Relaxed point defects in SnWO4 (Pnna)

Each is one defect in a periodic cell, named by the atoms that it adds and removes. Nearby atoms may have rearranged, and its site needn't be the most stable one. Unless it was free, the lattice is the bulk crystal's, which may come from another functional.

One O vacancy (O63Sn16W16), relaxed in HSE06:
95
Lattice="-11.3058 0 0 5.6529 0 10.0682 0 11.6987 0" pbc="T T T"
O -6.381 3.469 0.039
O -3.584 3.457 0.008
O -0.717 3.481 0.044
O -7.938 1.245 0.534
O -2.25 1.262 0.481
O -6.189 10.524 0.487
O -0.588 10.495 0.628
W -6.306 8.703 0.986
Sn -4.231 11.633 1.02
Sn -9.807 0.066 1.093
W -1.894 2.924 1.251
W -7.542 2.965 1.281
W -0.891 8.776 1.254
Sn -4.195 5.789 1.456
Sn -10.043 5.892 1.496
O -6.342 7.099 1.944
O -7.927 4.607 2.007
O -2.32 4.616 1.995
O -0.629 7.02 1.997
O -7.748 9.448 2.324
O -4.919 9.23 2.419
O -9.222 2.388 2.541
O -6.403 2.384 2.541
O -3.563 2.365 2.533
O -0.766 2.39 2.522
O -2.166 9.243 2.483
O 0.75 9.172 2.568
O -5.073 4.585 3.043
O 0.548 4.575 3.073
O -9.11 7.042 3.099
O -3.4 7.004 3.078
W -8.982 8.901 3.455
Sn -7.137 5.944 3.583
Sn -1.53 5.9 3.624
W -3.693 8.791 3.71
W -4.708 2.928 3.764
W 0.921 2.909 3.787
Sn -1.368 0.006 3.922
Sn -6.939 0.129 3.989
O -5.113 1.21 4.524
O 0.529 1.178 4.48
O 2.168 10.383 4.529
O -3.459 10.476 4.46
O -7.715 8.27 4.856
O -4.988 8.273 4.946
O -3.556 3.409 5.029
O -6.376 3.435 5.093
O -0.735 3.404 5.072
O 2.063 3.415 5.063
O -2.155 8.262 5.064
O -0.497 10.326 5.428
O -7.916 1.228 5.578
O -2.263 1.179 5.57
O -6.241 10.512 5.59
Sn -4.144 0.022 6.111
Sn 1.369 11.605 6.078
W -6.436 8.782 6.183
W -7.545 2.902 6.311
W -1.903 2.912 6.311
W -1.035 8.814 6.399
Sn 1.5 5.766 6.497
Sn -4.333 5.927 6.467
O -6.272 7.013 6.942
O -0.651 7.079 6.899
O -2.277 4.579 7.022
O 3.34 4.6 7.039
O 0.663 9.174 7.444
O 3.456 9.209 7.395
O -2.242 9.411 7.52
O -6.42 2.379 7.596
O -3.581 2.363 7.566
O -0.761 2.375 7.579
O 2.098 2.352 7.601
O -5.018 9.221 7.582
O 0.578 4.57 8.027
O -5.09 4.593 8.051
O 2.264 6.963 8.113
O -3.413 7.061 8.069
Sn -1.517 5.913 8.558
Sn 4.209 5.916 8.613
W 2.092 8.795 8.624
W 0.933 2.923 8.804
W -4.717 2.951 8.81
W -3.777 8.791 8.865
Sn 4.384 0.046 9.03
Sn -1.347 0.108 9.015
O 2.155 10.462 9.425
O -3.52 10.489 9.532
O -5.112 1.239 9.577
O 0.518 1.225 9.558
O 0.694 8.209 9.928
O -3.552 3.456 10.05
O -2.118 8.329 9.995
O 3.546 8.314 10.029
O -5.012 8.224 10.066

One interstitial Ag atom (AgO64Sn16W16, charge +1), loosely relaxed in r2SCAN:
97
Lattice="11.2598 0 0 5.6299 0 -10.032 0 11.7166 0" pbc="T T T"
O 13.324 3.487 -10.029
O 6.382 8.245 -10.002
O 12.02 8.222 -10.028
O 10.627 10.355 -9.736
O 14.65 1.231 -9.592
O 8.973 1.261 -9.626
O 16.362 10.5 -9.537
Sn 12.927 0.095 -9.095
Sn 7.071 0.026 -8.981
W 9.307 3.023 -8.82
W 14.986 2.976 -8.784
W 10.323 8.732 -8.826
W 15.981 8.811 -8.789
Sn 6.976 5.914 -8.614
Sn 12.636 5.887 -8.604
Ag 10.408 0.153 -8.074
O 8.983 4.694 -8.073
O 14.633 4.64 -8.026
O 10.71 7.047 -8.044
O 5.088 7.108 -8.012
O 4.893 2.39 -7.554
O 7.708 2.414 -7.568
O 10.521 2.509 -7.578
O 9.143 9.292 -7.58
O 13.32 2.377 -7.544
O 11.951 9.32 -7.545
O 6.348 9.367 -7.471
O 14.795 9.357 -7.548
O 6.164 4.644 -7.031
O 11.797 4.676 -6.982
O 7.854 7.093 -6.991
O 13.529 7.106 -7.03
Sn 9.868 5.845 -6.425
Sn 4.21 5.897 -6.428
W 6.544 2.945 -6.291
W 12.165 2.939 -6.273
W 7.534 8.787 -6.262
W 13.144 8.816 -6.307
Sn 4.223 0.01 -6.143
Sn 9.7 11.65 -5.714
O 6.176 1.238 -5.55
O 13.523 10.521 -5.566
O 11.806 1.286 -5.466
O 7.899 10.497 -5.416
O 13.359 3.512 -5.055
O 4.909 3.496 -5.041
O 7.73 3.476 -5.048
O 10.487 3.465 -5.011
O 6.375 8.249 -4.993
O 3.54 8.256 -5.023
O 9.224 8.268 -5.041
O 12.005 8.269 -5.02
O 3.369 1.249 -4.55
O 5.057 10.5 -4.522
O 10.755 10.518 -4.384
O 8.912 1.207 -4.347
Sn 6.879 0.035 -3.856
Sn 12.741 0.015 -3.935
W 3.728 2.958 -3.801
W 4.711 8.782 -3.779
W 9.329 2.978 -3.728
W 10.372 8.745 -3.742
Sn 7.004 5.893 -3.601
Sn 12.688 5.851 -3.627
O 3.349 4.655 -3.05
O 8.992 4.664 -3.003
O 5.086 7.083 -3.027
O 10.714 7.057 -3.018
O 2.071 2.406 -2.536
O 4.885 2.411 -2.541
O 10.512 2.407 -2.492
O 7.681 2.452 -2.513
O 3.557 9.318 -2.502
O 6.359 9.342 -2.501
O 9.182 9.292 -2.519
O 11.985 9.304 -2.48
O 11.791 4.648 -2.032
O 6.155 4.67 -2.017
O 2.253 7.072 -2.026
O 7.899 7.084 -2.005
Sn 4.209 5.856 -1.436
Sn 9.858 5.869 -1.405
W 0.905 2.953 -1.288
W 6.516 2.97 -1.252
W 7.537 8.781 -1.267
Sn 9.965 0.004 -1.16
W 1.914 8.763 -1.248
Sn 4.168 11.707 -1.237
O 6.175 1.238 -0.556
O 7.959 10.503 -0.573
O 0.55 1.246 -0.527
O 2.286 10.488 -0.535
O 4.859 3.519 -0.052
O 2.069 3.519 -0.031
O 10.516 3.504 -0.009
O 3.513 8.124 -0.006
O 9.19 8.246 0

One interstitial Ag atom (AgO64Sn16W16, charge +3), loosely relaxed in r2SCAN:
97
Lattice="11.2598 0 0 5.6299 0 -10.032 0 11.7166 0" pbc="T T T"
O 7.681 3.495 -10.008
O 10.442 3.484 -9.991
O 9.271 8.227 -9.955
O 12.031 8.237 -10.004
O 14.845 8.215 -10.006
O 14.58 1.266 -9.574
O 16.391 10.449 -9.564
O 8.977 1.195 -9.528
Ag 9.91 5.898 -9.507
O 10.733 10.528 -9.509
Sn 12.693 0.015 -8.942
Sn 7.018 11.684 -8.945
W 14.936 2.939 -8.808
W 16.042 8.766 -8.799
W 9.288 2.849 -8.728
W 10.434 8.873 -8.706
Sn 12.672 5.801 -8.478
Sn 7.067 5.889 -8.495
O 14.522 4.693 -8.074
O 5.208 7.029 -8.062
O 8.961 4.582 -7.865
O 10.768 7.156 -7.818
O 7.645 2.356 -7.561
O 13.266 2.403 -7.569
O 6.455 9.327 -7.568
O 12.086 9.38 -7.56
O 10.488 2.329 -7.505
O 4.81 2.424 -7.528
O 14.926 9.285 -7.499
O 9.242 9.396 -7.475
O 6.134 4.64 -7.064
O 13.583 7.079 -7.067
O 11.748 4.639 -6.97
O 7.972 7.085 -6.978
Sn 4.247 5.844 -6.484
W 6.512 2.918 -6.267
W 12.13 2.882 -6.268
W 7.584 8.819 -6.273
W 13.209 8.785 -6.271
Sn 9.861 5.84 -6.233
Sn 4.212 11.698 -6.197
Sn 9.839 11.706 -6.067
O 6.159 1.224 -5.554
O 11.806 1.199 -5.506
O 7.916 10.506 -5.489
O 13.564 10.487 -5.545
O 7.701 3.474 -5.059
O 12.011 8.235 -5.068
O 6.383 8.276 -5.053
O 10.496 3.448 -4.997
O 13.328 3.426 -5.047
O 4.884 3.457 -5.021
O 3.553 8.245 -4.995
O 9.202 8.25 -4.97
O 3.377 1.185 -4.557
O 5.073 10.513 -4.557
O 8.948 1.212 -4.465
O 10.76 10.488 -4.471
Sn 7.048 0.044 -3.915
Sn 12.65 11.654 -3.915
W 3.683 2.849 -3.828
W 4.776 8.845 -3.824
W 9.341 2.913 -3.727
W 10.378 8.785 -3.728
Sn 12.56 5.824 -3.621
Sn 7.178 5.884 -3.625
O 3.241 4.637 -3.153
O 5.22 7.061 -3.147
O 8.991 4.625 -2.976
O 10.748 7.082 -2.971
O 2.061 2.387 -2.508
O 4.811 2.407 -2.504
O 10.5 2.363 -2.487
O 7.622 2.45 -2.523
O 3.672 9.29 -2.479
O 6.41 9.322 -2.515
O 9.242 9.334 -2.462
O 12.12 9.266 -2.541
O 6.042 4.694 -2.073
O 11.772 4.628 -1.998
O 2.427 7.005 -2.046
O 7.94 7.079 -1.98
Sn 4.237 5.836 -1.939
Sn 9.879 5.838 -1.378
W 6.462 2.947 -1.251
W 2.002 8.755 -1.26
W 0.905 2.92 -1.238
W 7.557 8.78 -1.24
Sn 4.221 11.707 -1.113
Sn 9.843 11.696 -1.112
O 0.535 1.231 -0.487
O 6.15 1.27 -0.51
O 2.319 10.442 -0.512
O 7.928 10.489 -0.491
O 10.484 3.496 -0.005
O 7.629 3.557 -0.032
O 0.818 8.178 -0.043

One interstitial Ag atom (AgO64Sn16W16, charge -1), loosely relaxed in r2SCAN:
97
Lattice="11.2598 0 0 5.6299 0 -10.032 0 11.7166 0" pbc="T T T"
O 13.357 3.448 -10.029
O 16.191 3.474 -10.027
O 9.146 8.138 -10.022
O 6.385 8.234 -10.002
O 12.013 8.227 -10.03
O 14.82 8.239 -10.03
O 10.622 10.375 -9.688
O 8.998 1.214 -9.609
O 14.703 1.196 -9.592
O 16.37 10.487 -9.543
Sn 12.989 0.09 -9.11
Sn 7.114 0.045 -8.981
W 9.19 3.038 -8.826
W 14.899 2.994 -8.791
W 10.328 8.746 -8.812
W 15.99 8.813 -8.795
Sn 6.974 5.886 -8.612
Sn 12.629 5.857 -8.598
Ag 10.531 0.268 -8.06
O 9.007 4.745 -8.1
O 14.665 4.705 -8.072
O 5.099 7.114 -8.001
O 10.719 7.064 -8.018
O 4.927 2.431 -7.56
O 10.559 2.546 -7.562
O 9.154 9.315 -7.56
O 14.803 9.362 -7.552
O 13.38 2.429 -7.518
O 7.749 2.454 -7.545
O 11.963 9.33 -7.536
O 6.353 9.368 -7.469
O 6.192 4.691 -6.987
O 7.867 7.101 -7.014
O 13.545 7.111 -7.048
O 11.83 4.731 -6.938
Sn 9.881 5.822 -6.422
Sn 4.207 5.887 -6.431
W 6.436 2.937 -6.296
W 12.07 2.928 -6.282
W 7.54 8.777 -6.265
W 13.158 8.812 -6.305
Sn 4.235 0.037 -6.14
Sn 9.695 11.629 -5.732
O 6.198 1.179 -5.579
O 11.848 1.228 -5.5
O 13.536 10.501 -5.547
O 7.905 10.475 -5.403
O 4.943 3.439 -5.007
O 7.762 3.418 -5.035
O 10.544 3.419 -4.973
O 13.384 3.473 -5.043
O 3.555 8.238 -5.034
O 6.382 8.226 -5.001
O 9.231 8.244 -5.049
O 12.018 8.248 -5.027
O 3.397 1.187 -4.513
O 5.071 10.479 -4.536
O 10.764 10.488 -4.409
O 8.938 1.14 -4.31
Sn 12.751 0.042 -3.934
Sn 6.888 0.052 -3.857
W 3.63 2.95 -3.797
W 9.224 2.972 -3.756
W 4.721 8.772 -3.781
W 10.379 8.729 -3.747
Sn 7.025 5.845 -3.599
Sn 12.719 5.817 -3.632
O 3.379 4.694 -3.059
O 9.018 4.697 -3.028
O 10.724 7.048 -3.02
O 5.091 7.078 -3.027
O 2.106 2.436 -2.515
O 4.909 2.427 -2.528
O 10.537 2.408 -2.49
O 7.725 2.478 -2.471
O 3.556 9.306 -2.516
O 6.365 9.329 -2.509
O 9.18 9.273 -2.534
O 11.985 9.295 -2.481
O 6.174 4.7 -1.995
O 11.817 4.687 -2.018
O 2.265 7.07 -2.019
O 7.9 7.07 -2.002
Sn 4.227 5.825 -1.43
Sn 9.872 5.831 -1.41
W 0.796 2.948 -1.308
W 6.421 2.958 -1.251
W 7.542 8.768 -1.27
Sn 4.213 0.048 -1.22
Sn 10.022 0.068 -1.183
W 1.92 8.76 -1.249
O 6.207 1.174 -0.575
O 7.96 10.483 -0.586
O 0.587 1.194 -0.539
O 2.29 10.474 -0.538
O 2.103 3.489 -0.043
O 4.912 3.47 -0.009

One interstitial Ag atom (AgO64Sn16W16, atomic moments summing to 0.9 μB), loosely relaxed in r2SCAN:
97
Lattice="11.2598 0 0 5.6299 0 -10.032 0 11.7166 0" pbc="T T T"
O 13.333 3.468 -10.016
O 16.17 3.486 -10.019
O 6.385 8.246 -10.006
O 10.63 10.363 -9.736
O 14.655 1.212 -9.581
O 8.976 1.25 -9.634
O 16.365 10.5 -9.541
Sn 12.914 0.093 -9.092
Sn 7.073 0.028 -8.995
W 9.252 3.028 -8.821
W 14.942 2.977 -8.786
W 10.328 8.733 -8.828
W 15.984 8.811 -8.795
Sn 6.988 5.899 -8.61
Sn 12.642 5.856 -8.603
Ag 10.374 0.169 -8.086
O 8.985 4.718 -8.078
O 14.632 4.668 -8.041
O 5.089 7.112 -8.014
O 10.704 7.052 -8.045
O 4.906 2.408 -7.556
O 10.545 2.52 -7.575
O 9.141 9.294 -7.588
O 11.953 9.323 -7.554
O 14.795 9.357 -7.556
O 7.74 2.431 -7.536
O 13.354 2.387 -7.51
O 6.351 9.369 -7.476
O 6.169 4.664 -7.018
O 11.81 4.696 -6.965
O 7.858 7.095 -6.991
O 13.529 7.107 -7.038
Sn 9.871 5.841 -6.426
Sn 4.211 5.886 -6.435
W 6.495 2.941 -6.291
W 12.11 2.928 -6.281
W 7.539 8.792 -6.264
W 13.145 8.815 -6.312
Sn 4.226 0.032 -6.149
Sn 9.726 11.668 -5.706
O 6.172 1.209 -5.566
O 13.519 10.515 -5.566
O 11.797 1.25 -5.47
O 7.905 10.494 -5.419
O 4.925 3.477 -5.018
O 7.733 3.451 -5.035
O 10.51 3.452 -4.988
O 13.354 3.485 -5.046
O 6.377 8.248 -4.998
O 3.54 8.254 -5.034
O 9.229 8.269 -5.048
O 12.002 8.267 -5.03
O 3.378 1.224 -4.538
O 5.059 10.495 -4.534
O 10.759 10.517 -4.379
O 8.91 1.186 -4.328
Sn 6.882 0.04 -3.868
Sn 12.751 0.026 -3.932
W 3.678 2.958 -3.802
W 4.713 8.781 -3.788
W 9.278 2.985 -3.734
W 10.373 8.746 -3.741
Sn 12.694 5.828 -3.63
Sn 7.007 5.874 -3.602
O 3.35 4.682 -3.065
O 8.994 4.694 -3.021
O 5.082 7.086 -3.031
O 10.709 7.06 -3.015
O 2.098 2.422 -2.511
O 4.893 2.432 -2.538
O 10.525 2.424 -2.499
O 7.717 2.473 -2.465
O 3.554 9.318 -2.515
O 6.358 9.342 -2.507
O 9.176 9.292 -2.525
O 11.987 9.3 -2.487
O 6.16 4.689 -2.006
O 11.796 4.671 -2.018
O 2.254 7.072 -2.03
O 7.897 7.083 -2.009
Sn 4.209 5.845 -1.44
Sn 9.853 5.86 -1.409
W 0.856 2.954 -1.294
W 1.919 8.762 -1.254
W 7.535 8.781 -1.272
Sn 4.184 0.021 -1.244
Sn 9.966 0.035 -1.161
W 6.465 2.97 -1.244
O 6.173 1.209 -0.57
O 7.949 10.495 -0.569
O 0.551 1.222 -0.54
O 2.286 10.486 -0.543
O 2.085 3.505 -0.033
O 4.898 3.507 -0.012
O 3.519 8.132 -0.017
O 6.385 8.22 -0.003
O 9.194 8.246 -0.007

One interstitial Ag atom (AgO64Sn16W16, charge +2, atomic moments summing to 0.9 μB), loosely relaxed in r2SCAN:
97
Lattice="11.2598 0 0 5.6299 0 -10.032 0 11.7166 0" pbc="T T T"
O 10.494 3.435 -9.986
O 7.714 3.476 -10.018
O 16.139 3.486 -10.03
O 14.821 8.223 -10.001
O 12 8.251 -10.008
O 9.212 8.276 -9.948
O 14.597 1.251 -9.564
O 16.374 10.462 -9.555
O 8.986 1.183 -9.522
Ag 9.91 5.894 -9.479
O 10.723 10.535 -9.503
Sn 12.691 0.022 -8.95
Sn 7.024 11.681 -8.955
W 14.958 2.931 -8.798
W 16.02 8.775 -8.79
W 9.315 2.846 -8.735
W 10.407 8.873 -8.716
Sn 12.713 5.808 -8.503
Sn 7.031 5.887 -8.519
O 14.565 4.666 -8.052
O 5.165 7.053 -8.041
O 8.982 4.559 -7.871
O 10.751 7.175 -7.821
O 7.665 2.349 -7.551
O 13.287 2.395 -7.567
O 6.436 9.329 -7.564
O 10.505 2.311 -7.503
O 4.841 2.4 -7.531
O 14.894 9.31 -7.504
O 9.228 9.409 -7.471
O 12.067 9.383 -7.548
O 6.144 4.63 -7.038
O 11.765 4.631 -6.979
O 7.956 7.088 -6.979
O 13.578 7.085 -7.034
Sn 4.246 5.846 -6.446
W 6.527 2.915 -6.266
W 12.14 2.885 -6.274
W 7.577 8.817 -6.278
W 13.194 8.791 -6.267
Sn 9.865 5.84 -6.242
Sn 4.217 11.701 -6.175
Sn 9.842 11.704 -6.076
O 6.166 1.219 -5.544
O 11.81 1.198 -5.51
O 7.913 10.509 -5.494
O 13.558 10.492 -5.532
O 12.002 8.241 -5.054
O 4.892 3.448 -5.026
O 10.505 3.446 -5.004
O 13.334 3.427 -5.048
O 7.712 3.471 -5.05
O 3.549 8.254 -5
O 6.38 8.282 -5.05
O 9.197 8.251 -4.978
O 3.374 1.188 -4.549
O 8.963 1.207 -4.475
O 5.075 10.514 -4.546
O 10.745 10.495 -4.476
Sn 7.056 0.039 -3.919
Sn 12.646 11.663 -3.919
W 3.692 2.859 -3.823
W 4.767 8.84 -3.818
W 9.35 2.91 -3.731
W 10.368 8.79 -3.73
Sn 12.561 5.832 -3.629
Sn 7.17 5.879 -3.632
O 3.266 4.646 -3.171
O 5.195 7.056 -3.164
O 9.003 4.621 -2.984
O 10.731 7.087 -2.976
O 2.072 2.39 -2.512
O 4.824 2.401 -2.507
O 7.655 2.417 -2.53
O 10.518 2.365 -2.494
O 3.653 9.294 -2.481
O 6.394 9.321 -2.511
O 9.219 9.332 -2.47
O 12.08 9.297 -2.539
O 6.087 4.655 -2.09
O 2.377 7.044 -2.066
O 11.79 4.63 -1.991
O 7.919 7.077 -1.973
Sn 4.238 5.838 -1.906
Sn 9.874 5.838 -1.38
W 6.493 2.94 -1.263
W 1.969 8.764 -1.267
W 0.917 2.922 -1.238
W 7.542 8.781 -1.237
Sn 4.222 11.706 -1.113
Sn 9.846 11.699 -1.105
O 0.545 1.229 -0.495
O 6.173 1.244 -0.535
O 2.294 10.468 -0.535
O 7.918 10.489 -0.494
O 7.67 3.529 -0.043
O 0.78 8.198 -0.048

One interstitial Li atom (LiO64Sn16W16, charge +1), loosely relaxed in r2SCAN:
97
Lattice="11.2598 0 0 5.6299 0 -10.032 0 11.7166 0" pbc="T T T"
O 13.341 3.498 -10.029
O 6.403 8.253 -9.998
O 9.198 8.259 -10.029
O 12.015 8.323 -10.002
O 14.672 1.231 -9.606
O 9.005 1.216 -9.55
O 16.356 10.493 -9.531
O 10.632 10.556 -9.459
Sn 7.055 0.002 -8.961
Sn 13.003 0.012 -9.003
W 9.299 3.007 -8.817
W 14.989 2.965 -8.788
W 10.347 8.81 -8.767
W 15.988 8.799 -8.785
Sn 6.97 5.899 -8.599
Sn 12.628 5.882 -8.603
Li 10.439 0.573 -8.518
O 14.626 4.641 -8.037
O 9.001 4.658 -8.032
O 5.093 7.088 -8.014
O 10.716 7.096 -8.012
O 10.52 2.341 -7.637
O 13.339 2.361 -7.562
O 4.892 2.394 -7.545
O 7.7 2.403 -7.544
O 6.353 9.345 -7.481
O 9.165 9.325 -7.51
O 11.976 9.344 -7.487
O 14.804 9.338 -7.54
O 6.171 4.637 -7.001
O 11.777 4.609 -7.033
O 7.888 7.082 -7.01
O 13.53 7.085 -7.022
Sn 4.198 5.876 -6.423
Sn 9.851 5.883 -6.423
W 6.533 2.927 -6.274
W 12.169 2.905 -6.297
W 7.535 8.778 -6.259
W 13.168 8.793 -6.272
Sn 4.228 11.714 -6.109
Sn 9.763 11.65 -5.969
O 11.8 1.211 -5.554
O 6.173 1.21 -5.547
O 7.916 10.477 -5.46
O 13.555 10.486 -5.514
O 13.339 3.454 -5.056
O 7.709 3.443 -5.01
O 10.499 3.419 -5.028
O 4.898 3.458 -5.012
O 3.563 8.219 -5.026
O 6.382 8.226 -4.995
O 9.208 8.217 -5.037
O 12.023 8.234 -4.998
O 3.36 1.212 -4.513
O 5.086 10.476 -4.527
O 10.726 10.477 -4.501
O 8.964 1.179 -4.444
Sn 12.678 0 -3.956
Sn 6.969 11.714 -3.898
W 3.733 2.914 -3.759
W 9.337 2.919 -3.758
W 10.366 8.748 -3.771
W 4.726 8.768 -3.776
Sn 7.026 5.842 -3.585
Sn 12.688 5.853 -3.611
O 3.358 4.617 -3.017
O 8.988 4.614 -3.007
O 5.091 7.071 -3.019
O 10.724 7.051 -3.027
O 2.074 2.379 -2.516
O 4.894 2.354 -2.509
O 7.694 2.363 -2.468
O 10.517 2.371 -2.498
O 3.554 9.32 -2.519
O 6.363 9.332 -2.503
O 9.179 9.284 -2.536
O 11.979 9.317 -2.485
O 6.161 4.619 -2.004
O 11.796 4.627 -2.035
O 2.261 7.08 -1.999
O 7.878 7.071 -1.977
Sn 4.242 5.834 -1.423
Sn 9.862 5.842 -1.427
W 0.897 2.932 -1.28
W 1.914 8.776 -1.259
W 7.548 8.786 -1.269
Sn 9.972 0.004 -1.178
W 6.529 2.919 -1.222
Sn 4.187 11.65 -1.17
O 7.972 10.52 -0.594
O 0.555 1.231 -0.507
O 2.287 10.516 -0.548
O 6.151 1.261 -0.379
O 2.069 3.49 -0.019
O 4.842 3.523 -0.045
O 10.527 3.501 -0.009
O 9.194 8.247 0

One interstitial Li atom (LiO64Sn16W16, charge -1), loosely relaxed in r2SCAN:
97
Lattice="11.2598 0 0 5.6299 0 -10.032 0 11.7166 0" pbc="T T T"
O 7.668 3.44 -10.021
O 10.521 3.438 -10.021
O 16.149 3.427 -10.006
O 12.016 8.238 -10.03
O 9.01 1.179 -9.516
O 14.611 1.177 -9.497
O 10.721 10.477 -9.546
O 16.394 10.487 -9.513
Sn 12.677 0.021 -8.949
Sn 7.111 11.581 -8.941
Li 6.24 2.585 -8.849
W 9.242 2.925 -8.794
W 14.773 2.951 -8.785
W 10.357 8.785 -8.794
W 15.996 8.781 -8.779
Sn 7.078 5.849 -8.62
Sn 12.648 5.85 -8.61
O 8.994 4.68 -8.061
O 14.614 4.696 -8.056
O 5.101 7.093 -8.027
O 10.724 7.092 -8.022
O 4.895 2.427 -7.541
O 7.678 2.422 -7.519
O 10.507 2.422 -7.53
O 13.335 2.424 -7.514
O 6.378 9.325 -7.515
O 9.177 9.335 -7.549
O 11.992 9.341 -7.515
O 14.814 9.334 -7.545
O 6.181 4.67 -7.019
O 11.806 4.677 -6.996
O 7.917 7.081 -7.022
O 13.541 7.092 -7.033
Sn 4.229 5.846 -6.456
Sn 9.851 5.832 -6.446
W 12.035 2.936 -6.252
W 7.556 8.777 -6.265
W 13.172 8.786 -6.281
W 6.403 2.945 -6.208
Sn 4.239 0.023 -6.11
Sn 9.857 0.033 -6.112
O 11.812 1.168 -5.567
O 6.187 1.183 -5.531
O 7.913 10.475 -5.512
O 13.553 10.479 -5.522
O 7.739 3.445 -5.019
O 10.559 3.426 -4.985
O 13.359 3.429 -5.029
O 4.932 3.457 -4.982
O 3.566 8.227 -5.024
O 6.385 8.224 -5.015
O 9.198 8.227 -5.028
O 12.016 8.23 -5.02
O 3.382 1.179 -4.494
O 9.002 1.175 -4.482
O 5.105 10.475 -4.526
O 10.732 10.478 -4.537
Sn 12.666 11.711 -3.96
Sn 7.053 11.714 -3.928
W 3.605 2.928 -3.774
W 9.226 2.931 -3.767
W 4.734 8.782 -3.777
W 10.36 8.789 -3.772
Sn 7.039 5.864 -3.58
Sn 12.671 5.851 -3.625
O 3.36 4.673 -3.05
O 9.024 4.67 -3.033
O 5.106 7.086 -3.007
O 10.731 7.094 -3.009
O 2.109 2.407 -2.488
O 4.917 2.413 -2.525
O 7.74 2.427 -2.482
O 10.567 2.381 -2.521
O 3.559 9.327 -2.529
O 6.374 9.338 -2.498
O 9.181 9.337 -2.534
O 12.002 9.339 -2.514
O 6.176 4.68 -1.984
O 11.825 4.678 -1.998
O 2.277 7.083 -2.036
O 7.92 7.089 -2.001
Sn 4.226 5.828 -1.436
Sn 9.841 5.867 -1.422
W 0.768 2.93 -1.349
W 6.411 2.921 -1.286
W 1.921 8.77 -1.281
W 7.549 8.798 -1.252
Sn 4.248 0.03 -1.103
Sn 9.903 0.045 -1.046
O 6.187 1.185 -0.532
O 2.302 10.478 -0.532
O 7.923 10.484 -0.496
O 0.554 1.225 -0.411
O 7.704 3.456 -0.007
O 0.76 8.24 -0.015
O 3.561 8.224 -0.012
O 9.21 8.242 -0.014

One interstitial Li atom (LiO64Sn16W16, atomic moments summing to 0.9 μB), loosely relaxed in r2SCAN:
97
Lattice="11.2598 0 0 5.6299 0 -10.032 0 11.7166 0" pbc="T T T"
O 7.651 3.45 -10.022
O 16.146 3.443 -9.991
O 10.512 3.458 -10.027
O 12.014 8.241 -10.027
O 8.995 1.202 -9.524
O 14.591 1.198 -9.511
O 10.715 10.48 -9.544
O 16.387 10.49 -9.513
Sn 12.666 0.013 -8.95
Li 6.244 2.583 -8.855
Sn 7.096 11.57 -8.94
W 9.294 2.926 -8.795
W 14.831 2.949 -8.783
W 10.352 8.785 -8.794
W 15.992 8.78 -8.779
Sn 7.065 5.86 -8.62
Sn 12.638 5.862 -8.609
O 8.976 4.658 -8.054
O 14.592 4.67 -8.038
O 5.096 7.087 -8.031
O 10.719 7.087 -8.025
O 4.888 2.413 -7.55
O 7.662 2.404 -7.52
O 10.497 2.411 -7.527
O 13.328 2.398 -7.513
O 6.375 9.325 -7.516
O 9.174 9.333 -7.547
O 11.987 9.338 -7.514
O 14.811 9.331 -7.543
O 6.169 4.645 -7.033
O 11.793 4.651 -7.01
O 7.911 7.078 -7.019
O 13.535 7.089 -7.028
Sn 4.224 5.852 -6.454
Sn 9.84 5.84 -6.449
W 12.099 2.934 -6.256
W 7.553 8.778 -6.266
W 13.168 8.786 -6.282
W 6.465 2.946 -6.202
Sn 4.228 0.004 -6.109
Sn 9.844 0.02 -6.112
O 11.798 1.195 -5.552
O 6.179 1.212 -5.512
O 7.911 10.482 -5.516
O 13.554 10.488 -5.53
O 13.362 3.445 -5.034
O 4.934 3.484 -4.992
O 7.754 3.463 -5.022
O 10.564 3.452 -4.976
O 3.565 8.232 -5.024
O 6.384 8.229 -5.012
O 9.197 8.231 -5.029
O 12.017 8.236 -5.014
O 3.377 1.208 -4.515
O 8.995 1.202 -4.491
O 5.102 10.48 -4.52
O 10.729 10.484 -4.534
Sn 12.657 11.699 -3.963
Sn 7.047 11.703 -3.924
W 3.673 2.928 -3.775
W 9.297 2.933 -3.763
W 4.731 8.783 -3.776
W 10.358 8.79 -3.772
Sn 7.025 5.88 -3.58
Sn 12.66 5.868 -3.628
O 3.352 4.648 -3.042
O 9.014 4.643 -3.015
O 5.105 7.081 -3.01
O 10.729 7.088 -3.014
O 2.126 2.38 -2.488
O 4.924 2.399 -2.534
O 7.742 2.404 -2.479
O 10.568 2.367 -2.514
O 3.56 9.324 -2.524
O 6.373 9.335 -2.499
O 9.182 9.334 -2.53
O 12.001 9.338 -2.515
O 11.823 4.649 -2.016
O 6.168 4.655 -1.997
O 2.273 7.079 -2.034
O 7.918 7.084 -1.998
W 0.833 2.924 -1.354
Sn 4.217 5.836 -1.437
Sn 9.832 5.882 -1.423
W 6.476 2.921 -1.281
W 1.917 8.77 -1.281
W 7.546 8.798 -1.251
Sn 4.231 0.017 -1.1
Sn 9.887 0.032 -1.048
O 6.171 1.21 -0.52
O 2.299 10.481 -0.531
O 7.919 10.488 -0.5
O 0.542 1.247 -0.409
O 7.697 3.471 -0.006
O 0.757 8.242 -0.014
O 3.557 8.224 -0.012
O 9.206 8.242 -0.014
